Relaxed point defects in BaPd3In2 (P6/mmm)

Each is one defect in a periodic cell, named by the atoms that it adds and removes. Nearby atoms may have rearranged, and its site needn't be the most stable one. Unless it was free, the lattice is the bulk crystal's, which may come from another functional.

One Pd vacancy (Ba9In18Pd26), relaxed in r2SCAN:
53
Lattice="-8.9979 -5.1949 0 8.9979 -5.1949 0 0 0 12.7157" pbc="T T T"
In -5.999 -6.905 0.086
In -5.999 -3.485 0.086
Pd -1.5 -7.792 2.119
Pd 1.519 -7.671 2.119
Pd 4.48 -7.671 2.119
Pd -0.101 -5.195 2.119
Pd 6.099 -5.195 2.119
Pd 1.519 -2.719 2.119
Pd 4.48 -2.719 2.119
Pd -1.5 -2.597 2.119
In -2.991 -8.656 4.247
In -5.999 -6.905 4.153
In -0.009 -6.929 4.247
Ba 2.999 -5.195 4.242
In -5.999 -3.485 4.153
In -0.009 -3.461 4.247
In -2.991 -1.734 4.247
Ba -2.984 -5.195 4.296
Ba 8.983 -5.195 4.296
Pd -5.999 -5.195 6.264
Pd -4.51 -7.772 6.351
Pd -1.5 -7.792 6.376
Pd 1.511 -7.813 6.351
Pd 0.018 -5.195 6.362
Pd 5.981 -5.195 6.362
Pd -4.51 -2.618 6.351
Pd -1.5 -2.597 6.376
Pd 1.511 -2.577 6.351
In -5.999 -6.876 8.477
In 0.024 -6.936 8.477
In 5.974 -6.936 8.477
Ba -2.974 -5.195 8.477
Ba 2.999 -5.195 8.477
Ba 8.972 -5.195 8.477
In -5.999 -3.514 8.477
In 0.024 -3.454 8.477
In 5.974 -3.454 8.477
Pd -4.51 -7.772 10.603
Pd -1.5 -7.792 10.579
Pd 1.511 -7.813 10.603
Pd 0.018 -5.195 10.592
Pd 5.981 -5.195 10.592
Pd -4.51 -2.618 10.603
Pd -1.5 -2.597 10.579
Pd 1.511 -2.577 10.603
Pd -5.999 -5.195 10.69
In -2.991 -8.656 12.707
In -0.009 -6.929 12.707
Ba -2.984 -5.195 12.659
Ba 2.999 -5.195 12.713
Ba 8.983 -5.195 12.659
In -0.009 -3.461 12.707
In -2.991 -1.734 12.707
